Relaxed structures: Cmcm CrB(010) on P-4m2 InGaP2(100) [zincblende (110)]

8 cells of CrB(010) on 3 of InGaP2(100), with [001] along [001]; the film is strained by +2.9% and −1.5% in the plane and −0.3% along its normal. The learned potential PET-MAD placed the film on the substrate, for up to three pairs of terminations. DFT then relaxed up to 6 Å on each side of the interface, with the rest of the substrate held and the rest of the film rigid, and the same atoms of each slab alone.

The interface (48 B, 48 Cr, 18 Ga, 18 In and 36 P atoms), relaxed in r2SCAN+rVV10:
168
Lattice="0 5.7092 0 -11.954 0 0 0 0 48" pbc="T T F"
P -9.967 3.951 7.158
P -5.983 3.951 7.158
P -1.998 3.951 7.158
In -7.976 5.305 7.725
In -3.991 5.305 7.725
In -0.006 5.305 7.725
P -7.969 1.534 9.298
P -3.984 1.534 9.298
P 0.001 1.534 9.298
Ga -9.96 2.845 9.268
Ga -5.975 2.845 9.268
Ga -1.99 2.845 9.268
P -9.962 4.134 11.298
P -5.978 4.134 11.298
P -1.993 4.134 11.298
In -7.968 5.697 11.33
In -3.984 5.697 11.33
In 0.001 5.697 11.33
P -7.969 1.548 13.299
P -3.985 1.548 13.299
P 0 1.548 13.299
Ga -9.962 2.855 13.299
Ga -5.977 2.855 13.299
Ga -1.992 2.855 13.299
In -7.969 0 15.291
In -3.985 0 15.291
In 0 0 15.291
P -9.962 4.161 15.291
P -5.977 4.161 15.291
P -1.992 4.161 15.291
P -7.969 1.548 17.284
P -3.985 1.548 17.284
P 0 1.548 17.284
Ga -9.962 2.855 17.284
Ga -5.977 2.855 17.284
Ga -1.992 2.855 17.284
In -7.969 0 19.276
In -3.985 0 19.276
In 0 0 19.276
P -9.962 4.161 19.276
P -5.977 4.161 19.276
P -1.992 4.161 19.276
P -7.969 1.548 21.268
P -3.985 1.548 21.268
P 0 1.548 21.268
Ga -9.962 2.855 21.268
Ga -5.977 2.855 21.268
Ga -1.992 2.855 21.268
In -7.969 0 23.261
In -3.985 0 23.261
In 0 0 23.261
P -9.962 4.161 23.261
P -5.977 4.161 23.261
P -1.992 4.161 23.261
P -7.942 1.614 25.222
P -4.017 1.614 25.221
Ga -9.97 2.802 25.213
Ga -1.988 2.802 25.213
P -0.002 1.466 25.328
Ga -5.979 2.959 25.28
In -8.083 0.092 27.181
In -3.879 0.092 27.18
P -9.894 4.044 27.201
P -2.069 4.043 27.202
P -5.981 4.373 27.185
In -0.004 5.534 27.322
Ga -9.117 3.497 29.388
Ga -5.984 3.504 29.37
Ga -2.851 3.497 29.388
P -8.793 0.759 29.626
P -3.176 0.759 29.626
P -0.007 0.801 29.666
Cr -10.457 2.085 31.02
Cr -1.512 2.085 31.02
Cr -7.485 2.171 31.025
Cr -4.484 2.171 31.024
Cr -7.495 5.02 31.043
Cr -4.474 5.02 31.043
Cr -10.452 5.089 31.029
Cr -1.517 5.089 31.03
B -5.985 0.738 31.597
B -5.985 3.6 31.634
B -0.007 3.595 31.57
B -8.956 0.74 31.715
B -3.013 0.74 31.715
B -0.007 0.733 31.725
B -8.984 3.593 31.652
B -2.985 3.593 31.652
B -5.985 2.163 32.623
B -0.008 2.187 32.644
B -5.985 5.026 32.631
B -0.008 4.995 32.645
B -8.967 2.176 32.661
B -3.002 2.176 32.662
B -8.967 5.011 32.659
B -3.002 5.011 32.659
Cr -10.472 3.59 33.239
Cr -1.497 3.59 33.239
Cr -10.465 0.735 33.285
Cr -7.463 0.739 33.278
Cr -4.506 0.739 33.278
Cr -1.504 0.735 33.285
Cr -7.471 3.592 33.268
Cr -4.498 3.592 33.268
Cr -8.971 2.163 34.903
Cr -5.985 2.169 34.896
Cr -2.998 2.163 34.903
Cr -0.008 2.16 34.902
Cr -8.971 5.025 34.903
Cr -5.985 5.019 34.896
Cr -2.998 5.025 34.903
Cr -0.008 5.03 34.903
B -10.467 0.739 35.507
B -7.479 0.739 35.507
B -4.491 0.739 35.507
B -1.502 0.739 35.507
B -10.467 3.594 35.507
B -7.479 3.594 35.507
B -4.491 3.594 35.507
B -1.502 3.594 35.507
B -10.468 2.166 36.532
B -7.479 2.166 36.532
B -4.491 2.166 36.532
B -1.502 2.166 36.532
B -10.468 5.021 36.532
B -7.479 5.021 36.532
B -4.491 5.021 36.532
B -1.502 5.021 36.532
Cr -8.971 0.74 37.135
Cr -5.983 0.74 37.135
Cr -2.994 0.74 37.135
Cr -0.006 0.74 37.135
Cr -8.971 3.595 37.135
Cr -5.983 3.595 37.135
Cr -2.994 3.595 37.135
Cr -0.006 3.595 37.135
Cr -10.466 2.167 38.751
Cr -7.478 2.167 38.751
Cr -4.489 2.167 38.751
Cr -1.501 2.167 38.751
Cr -10.466 5.021 38.751
Cr -7.478 5.021 38.751
Cr -4.489 5.021 38.751
Cr -1.501 5.021 38.751
B -8.974 0.74 39.379
B -5.985 0.74 39.379
B -2.997 0.74 39.379
B -0.008 0.74 39.379
B -8.974 3.594 39.379
B -5.985 3.594 39.379
B -2.997 3.594 39.379
B -0.008 3.594 39.379
B -8.972 2.167 40.475
B -5.984 2.167 40.475
B -2.995 2.167 40.475
B -0.007 2.167 40.475
B -8.972 5.021 40.475
B -5.984 5.021 40.475
B -2.995 5.021 40.475
B -0.007 5.021 40.475
Cr -10.467 0.739 40.881
Cr -7.478 0.739 40.881
Cr -4.49 0.739 40.881
Cr -1.501 0.739 40.881
Cr -10.467 3.594 40.881
Cr -7.478 3.594 40.881
Cr -4.49 3.594 40.881
Cr -1.501 3.594 40.881

The strained slab of Cmcm CrB(010) alone (48 B and 48 Cr atoms), relaxed in r2SCAN+rVV10:
96
Lattice="0 5.7092 0 -11.954 0 0 0 0 23.04" pbc="T T F"
Cr -10.471 2.171 6.67
Cr -7.482 2.171 6.67
Cr -4.494 2.171 6.67
Cr -1.505 2.171 6.67
Cr -10.471 5.026 6.67
Cr -7.482 5.026 6.67
Cr -4.494 5.026 6.67
Cr -1.505 5.026 6.67
B -8.977 0.744 7.032
B -5.988 0.744 7.033
B -3 0.744 7.032
B -0.011 0.744 7.033
B -8.977 3.598 7.032
B -5.988 3.598 7.033
B -3 3.598 7.032
B -0.011 3.598 7.033
B -8.977 2.171 8.137
B -5.988 2.171 8.137
B -3 2.171 8.137
B -0.011 2.171 8.137
B -8.977 5.026 8.137
B -5.988 5.026 8.137
B -3 5.026 8.137
B -0.011 5.026 8.137
Cr -10.471 0.744 8.789
Cr -7.482 0.744 8.789
Cr -4.494 0.744 8.789
Cr -1.505 0.744 8.789
Cr -10.471 3.598 8.789
Cr -7.482 3.598 8.789
Cr -4.494 3.598 8.789
Cr -1.505 3.598 8.789
Cr -8.977 2.171 10.399
Cr -5.988 2.171 10.399
Cr -2.999 2.171 10.399
Cr -0.011 2.171 10.399
Cr -8.977 5.026 10.399
Cr -5.988 5.026 10.399
Cr -2.999 5.026 10.399
Cr -0.011 5.026 10.399
B -10.471 0.743 11.01
B -7.482 0.743 11.01
B -4.494 0.743 11.01
B -1.505 0.743 11.01
B -10.471 3.598 11.01
B -7.482 3.598 11.01
B -4.494 3.598 11.01
B -1.505 3.598 11.01
B -10.471 2.171 12.034
B -7.483 2.171 12.034
B -4.494 2.171 12.034
B -1.506 2.171 12.034
B -10.471 5.026 12.034
B -7.483 5.026 12.034
B -4.494 5.026 12.034
B -1.506 5.026 12.034
Cr -8.975 0.744 12.638
Cr -5.986 0.744 12.638
Cr -2.998 0.744 12.638
Cr -0.009 0.744 12.638
Cr -8.975 3.599 12.638
Cr -5.986 3.599 12.638
Cr -2.998 3.599 12.638
Cr -0.009 3.599 12.638
Cr -10.47 2.171 14.254
Cr -7.481 2.171 14.254
Cr -4.493 2.171 14.254
Cr -1.504 2.171 14.254
Cr -10.47 5.026 14.254
Cr -7.481 5.026 14.254
Cr -4.493 5.026 14.254
Cr -1.504 5.026 14.254
B -8.977 0.744 14.882
B -5.989 0.744 14.882
B -3 0.744 14.882
B -0.012 0.744 14.882
B -8.977 3.599 14.882
B -5.989 3.599 14.882
B -3 3.599 14.882
B -0.012 3.599 14.882
B -8.976 2.171 15.978
B -5.987 2.171 15.978
B -2.998 2.171 15.978
B -0.01 2.171 15.978
B -8.976 5.026 15.978
B -5.987 5.026 15.978
B -2.998 5.026 15.978
B -0.01 5.026 15.978
Cr -10.47 0.744 16.384
Cr -7.482 0.744 16.384
Cr -4.493 0.744 16.384
Cr -1.505 0.744 16.384
Cr -10.47 3.599 16.384
Cr -7.482 3.599 16.384
Cr -4.493 3.599 16.384
Cr -1.505 3.599 16.384

The interface (48 B, 48 Cr, 18 Ga, 18 In and 36 P atoms), relaxed in r2SCAN+rVV10:
168
Lattice="0 5.7092 0 -11.954 0 0 0 0 48" pbc="T T F"
P -7.974 1.449 6.989
P -3.989 1.449 6.989
P -0.005 1.449 6.989
Ga -9.965 2.497 7.684
Ga -5.981 2.497 7.684
Ga -1.996 2.497 7.684
In -11.952 0.016 9.127
In -7.968 0.016 9.127
In -3.983 0.016 9.127
P -9.962 4.179 9.301
P -5.977 4.179 9.301
P -1.992 4.179 9.301
P -11.952 1.523 11.21
P -7.968 1.523 11.21
P -3.983 1.523 11.21
Ga -9.959 2.837 11.275
Ga -5.975 2.837 11.275
Ga -1.99 2.837 11.275
In -7.969 0 13.233
In -3.985 0 13.233
In 0 0 13.233
P -9.962 4.161 13.233
P -5.977 4.161 13.233
P -1.992 4.161 13.233
P -7.969 1.548 15.226
P -3.985 1.548 15.226
P 0 1.548 15.226
Ga -9.962 2.855 15.226
Ga -5.977 2.855 15.226
Ga -1.992 2.855 15.226
In -7.969 0 17.218
In -3.985 0 17.218
In 0 0 17.218
P -9.962 4.161 17.218
P -5.977 4.161 17.218
P -1.992 4.161 17.218
P -7.969 1.548 19.21
P -3.985 1.548 19.21
P 0 1.548 19.21
Ga -9.962 2.855 19.21
Ga -5.977 2.855 19.21
Ga -1.992 2.855 19.21
In -7.969 0 21.203
In -3.985 0 21.203
In 0 0 21.203
P -9.962 4.161 21.203
P -5.977 4.161 21.203
P -1.992 4.161 21.203
P -7.969 1.548 23.195
P -3.985 1.548 23.195
P 0 1.548 23.195
Ga -9.962 2.855 23.195
Ga -5.977 2.855 23.195
Ga -1.992 2.855 23.195
P -10.005 4.19 25.135
P -5.933 4.19 25.134
In -7.969 5.598 25.058
In -3.943 0.04 25.237
In -0.041 0.04 25.237
P -1.992 4.136 25.285
P -7.968 1.465 26.961
Ga -9.872 2.881 27.075
Ga -6.064 2.881 27.074
P -11.888 1.64 27.213
P -4.048 1.641 27.213
Ga -1.991 2.946 27.43
In -7.967 0.664 29.309
P -9.111 3.556 29.27
P -6.824 3.556 29.27
In -11.247 0.541 29.355
In -4.688 0.541 29.355
P -1.99 3.621 29.79
Cr -9.483 4.965 31.148
Cr -6.451 4.965 31.147
Cr -9.479 2.194 31.172
Cr -6.455 2.194 31.172
Cr -3.409 2.191 31.266
Cr -0.572 2.191 31.265
Cr -3.413 4.944 31.25
Cr -0.567 4.943 31.25
B -10.99 0.728 31.781
B -7.967 0.725 31.766
B -4.944 0.728 31.781
B -1.99 0.713 31.789
B -10.991 3.574 31.753
B -7.967 3.583 31.781
B -4.943 3.574 31.753
B -1.99 3.575 31.94
B -10.951 2.152 32.773
B -7.967 2.152 32.756
B -4.983 2.152 32.773
B -10.95 5.003 32.762
B -7.967 5.008 32.757
B -4.984 5.003 32.762
B -1.99 2.127 32.862
B -1.99 5.019 32.868
Cr -9.457 0.719 33.408
Cr -6.477 0.719 33.408
Cr -3.501 0.719 33.446
Cr -0.479 0.719 33.446
Cr -9.468 3.58 33.413
Cr -6.466 3.58 33.413
Cr -3.53 3.574 33.456
Cr -0.45 3.574 33.456
Cr -10.947 2.148 35.05
Cr -4.987 2.148 35.05
Cr -7.967 2.151 35.039
Cr -10.947 5.006 35.049
Cr -7.967 5.005 35.042
Cr -4.987 5.006 35.049
Cr -1.99 2.149 35.067
Cr -1.99 5.004 35.071
B -9.461 0.722 35.663
B -6.473 0.722 35.663
B -3.484 0.722 35.663
B -0.496 0.722 35.663
B -9.461 3.577 35.663
B -6.473 3.577 35.663
B -3.484 3.577 35.663
B -0.496 3.577 35.663
B -9.462 2.149 36.688
B -6.473 2.149 36.688
B -3.485 2.149 36.688
B -0.496 2.149 36.688
B -9.462 5.004 36.688
B -6.473 5.004 36.688
B -3.485 5.004 36.688
B -0.496 5.004 36.688
Cr -10.954 0.723 37.292
Cr -7.965 0.723 37.292
Cr -4.976 0.723 37.292
Cr -1.988 0.723 37.292
Cr -10.954 3.578 37.292
Cr -7.965 3.578 37.292
Cr -4.976 3.578 37.292
Cr -1.988 3.578 37.292
Cr -9.46 2.15 38.908
Cr -6.471 2.15 38.908
Cr -3.483 2.15 38.908
Cr -0.495 2.15 38.908
Cr -9.46 5.004 38.908
Cr -6.471 5.004 38.908
Cr -3.483 5.004 38.908
Cr -0.495 5.004 38.908
B -10.956 0.723 39.535
B -7.968 0.723 39.535
B -4.979 0.723 39.535
B -1.991 0.723 39.535
B -10.956 3.577 39.535
B -7.968 3.577 39.535
B -4.979 3.577 39.535
B -1.991 3.577 39.535
B -10.955 2.15 40.632
B -7.966 2.15 40.632
B -4.978 2.15 40.632
B -1.989 2.15 40.632
B -10.955 5.005 40.632
B -7.966 5.005 40.632
B -4.978 5.005 40.632
B -1.989 5.005 40.632
Cr -9.461 0.722 41.038
Cr -6.472 0.722 41.038
Cr -3.484 0.722 41.038
Cr -0.495 0.722 41.038
Cr -9.461 3.577 41.038
Cr -6.472 3.577 41.038
Cr -3.484 3.577 41.038
Cr -0.495 3.577 41.038

The interface (48 B, 48 Cr, 18 Ga, 18 In and 36 P atoms), relaxed in r2SCAN+rVV10:
168
Lattice="0 5.7092 0 -11.954 0 0 0 0 48" pbc="T T F"
P -9.967 3.951 6.98
P -5.983 3.951 6.98
P -1.998 3.951 6.98
In -7.976 5.305 7.547
In -3.991 5.305 7.547
In -0.006 5.305 7.547
P -7.969 1.534 9.12
P -3.984 1.534 9.12
P 0.001 1.534 9.12
Ga -9.96 2.845 9.091
Ga -5.975 2.845 9.091
Ga -1.99 2.845 9.091
P -9.962 4.134 11.12
P -5.978 4.134 11.12
P -1.993 4.134 11.12
In -7.968 5.697 11.152
In -3.984 5.697 11.152
In 0.001 5.697 11.152
P -7.969 1.548 13.121
P -3.985 1.548 13.121
P 0 1.548 13.121
Ga -9.962 2.855 13.121
Ga -5.977 2.855 13.121
Ga -1.992 2.855 13.121
In -7.969 0 15.113
In -3.985 0 15.113
In 0 0 15.113
P -9.962 4.161 15.113
P -5.977 4.161 15.113
P -1.992 4.161 15.113
P -7.969 1.548 17.106
P -3.985 1.548 17.106
P 0 1.548 17.106
Ga -9.962 2.855 17.106
Ga -5.977 2.855 17.106
Ga -1.992 2.855 17.106
In -7.969 0 19.098
In -3.985 0 19.098
In 0 0 19.098
P -9.962 4.161 19.098
P -5.977 4.161 19.098
P -1.992 4.161 19.098
P -7.969 1.548 21.09
P -3.985 1.548 21.09
P 0 1.548 21.09
Ga -9.962 2.855 21.09
Ga -5.977 2.855 21.09
Ga -1.992 2.855 21.09
In -7.969 0 23.083
In -3.985 0 23.083
In 0 0 23.083
P -9.962 4.161 23.083
P -5.977 4.161 23.083
P -1.992 4.161 23.083
Ga -9.993 2.835 25.037
Ga -5.954 2.837 25.038
P -7.973 1.553 25.114
P -3.967 1.575 25.057
P -0.026 1.574 25.057
Ga -1.996 2.893 25.064
P -10.049 4.158 26.984
P -5.904 4.16 26.986
P -1.999 4.283 26.982
In -7.976 5.616 27.037
In -11.95 0.111 27.097
In -4.001 0.11 27.094
Ga -2.009 3.214 29.041
Ga -10.182 3.168 29.104
Ga -5.785 3.167 29.105
P -3.729 1.457 29.262
P -0.295 1.456 29.262
P -7.989 0.252 29.521
B -10.902 1.621 30.716
B -5.077 1.62 30.716
B -7.99 4.464 30.749
B -7.99 1.677 30.78
B -10.949 4.5 30.831
B -5.03 4.5 30.832
B -2.013 4.524 30.785
B -2.012 1.592 30.95
Cr -3.539 0.223 31.222
Cr -0.486 0.222 31.222
Cr -3.496 3.075 31.211
Cr -0.529 3.075 31.213
Cr -9.483 0.198 31.334
Cr -6.498 0.198 31.335
Cr -9.479 3.062 31.319
Cr -6.5 3.062 31.318
Cr -10.978 1.623 32.929
Cr -5.002 1.623 32.929
Cr -2.013 4.486 32.912
Cr -7.99 1.62 32.956
Cr -2.013 1.625 32.978
Cr -10.976 4.488 32.951
Cr -7.99 4.491 32.957
Cr -5.004 4.488 32.951
B -9.49 0.201 33.548
B -6.49 0.201 33.549
B -3.504 0.2 33.517
B -0.522 0.2 33.517
B -9.484 3.06 33.545
B -6.496 3.06 33.545
B -3.502 3.06 33.514
B -0.524 3.06 33.514
B -9.489 1.632 34.565
B -6.491 1.632 34.565
B -3.508 1.63 34.554
B -0.519 1.629 34.554
B -9.488 4.484 34.572
B -6.492 4.484 34.572
B -3.5 4.485 34.552
B -0.526 4.485 34.552
Cr -10.984 0.204 35.172
Cr -7.99 0.204 35.174
Cr -4.996 0.204 35.172
Cr -2.013 0.198 35.171
Cr -10.987 3.056 35.17
Cr -7.99 3.057 35.178
Cr -4.994 3.056 35.17
Cr -2.013 3.06 35.171
Cr -9.484 1.632 36.802
Cr -6.496 1.632 36.802
Cr -3.507 1.632 36.802
Cr -0.519 1.632 36.802
Cr -9.484 4.486 36.802
Cr -6.496 4.486 36.802
Cr -3.507 4.486 36.802
Cr -0.519 4.486 36.802
B -10.979 0.204 37.405
B -7.99 0.204 37.405
B -5.002 0.204 37.405
B -2.013 0.204 37.405
B -10.979 3.059 37.405
B -7.99 3.059 37.405
B -5.002 3.059 37.405
B -2.013 3.059 37.405
B -10.979 1.631 38.471
B -7.991 1.631 38.471
B -5.002 1.631 38.471
B -2.014 1.631 38.471
B -10.979 4.486 38.471
B -7.991 4.486 38.471
B -5.002 4.486 38.471
B -2.014 4.486 38.471
Cr -9.483 0.204 39.004
Cr -6.495 0.204 39.004
Cr -3.506 0.204 39.004
Cr -0.518 0.204 39.004
Cr -9.483 3.058 39.004
Cr -6.495 3.058 39.004
Cr -3.506 3.058 39.004
Cr -0.518 3.058 39.004
Cr -10.979 1.632 40.739
Cr -7.99 1.632 40.739
Cr -5.002 1.632 40.739
Cr -2.013 1.632 40.739
Cr -10.979 4.487 40.739
Cr -7.99 4.487 40.739
Cr -5.002 4.487 40.739
Cr -2.013 4.487 40.739
B -9.484 0.204 41.079
B -6.496 0.204 41.079
B -3.507 0.204 41.079
B -0.519 0.204 41.079
B -9.484 3.059 41.079
B -6.496 3.059 41.079
B -3.507 3.059 41.079
B -0.519 3.059 41.079

The strained slab of Cmcm CrB(010) alone (48 B and 48 Cr atoms), relaxed in r2SCAN+rVV10:
96
Lattice="0 5.7092 0 -11.954 0 0 0 0 24" pbc="T T F"
B -10.981 1.655 6.867
B -7.992 1.655 6.867
B -5.004 1.655 6.867
B -2.015 1.655 6.867
B -10.981 4.509 6.867
B -7.992 4.509 6.867
B -5.004 4.509 6.867
B -2.015 4.509 6.867
Cr -9.487 0.227 7.269
Cr -6.498 0.227 7.269
Cr -3.51 0.227 7.269
Cr -0.521 0.227 7.269
Cr -9.487 3.082 7.269
Cr -6.498 3.082 7.269
Cr -3.51 3.082 7.269
Cr -0.521 3.082 7.269
Cr -10.98 1.654 8.966
Cr -7.992 1.654 8.966
Cr -5.003 1.654 8.966
Cr -2.015 1.654 8.966
Cr -10.98 4.509 8.966
Cr -7.992 4.509 8.966
Cr -5.003 4.509 8.966
Cr -2.015 4.509 8.966
B -9.487 0.227 9.537
B -6.498 0.227 9.537
B -3.51 0.227 9.537
B -0.521 0.227 9.537
B -9.487 3.082 9.537
B -6.498 3.082 9.537
B -3.51 3.082 9.537
B -0.521 3.082 9.537
B -9.487 1.654 10.576
B -6.498 1.654 10.576
B -3.51 1.654 10.576
B -0.521 1.654 10.576
B -9.487 4.509 10.576
B -6.498 4.509 10.576
B -3.51 4.509 10.576
B -0.521 4.509 10.576
Cr -10.981 0.227 11.185
Cr -7.992 0.227 11.185
Cr -5.004 0.227 11.185
Cr -2.015 0.227 11.185
Cr -10.981 3.082 11.185
Cr -7.992 3.082 11.185
Cr -5.004 3.082 11.185
Cr -2.015 3.082 11.185
Cr -9.486 1.654 12.813
Cr -6.498 1.654 12.813
Cr -3.509 1.654 12.813
Cr -0.521 1.654 12.813
Cr -9.486 4.509 12.813
Cr -6.498 4.509 12.813
Cr -3.509 4.509 12.813
Cr -0.521 4.509 12.813
B -10.981 0.227 13.416
B -7.992 0.227 13.416
B -5.004 0.227 13.416
B -2.015 0.227 13.416
B -10.981 3.082 13.416
B -7.992 3.082 13.416
B -5.004 3.082 13.416
B -2.015 3.082 13.416
B -10.981 1.654 14.482
B -7.993 1.654 14.482
B -5.004 1.654 14.482
B -2.016 1.654 14.482
B -10.981 4.509 14.482
B -7.993 4.509 14.482
B -5.004 4.509 14.482
B -2.016 4.509 14.482
Cr -9.485 0.227 15.016
Cr -6.497 0.227 15.016
Cr -3.508 0.227 15.016
Cr -0.52 0.227 15.016
Cr -9.485 3.081 15.016
Cr -6.497 3.081 15.016
Cr -3.508 3.081 15.016
Cr -0.52 3.081 15.016
Cr -10.981 1.655 16.75
Cr -7.992 1.655 16.75
Cr -5.004 1.655 16.75
Cr -2.015 1.655 16.75
Cr -10.981 4.51 16.75
Cr -7.992 4.51 16.75
Cr -5.004 4.51 16.75
Cr -2.015 4.51 16.75
B -9.486 0.227 17.09
B -6.498 0.227 17.09
B -3.509 0.227 17.09
B -0.521 0.227 17.09
B -9.486 3.082 17.09
B -6.498 3.082 17.09
B -3.509 3.082 17.09
B -0.521 3.082 17.09
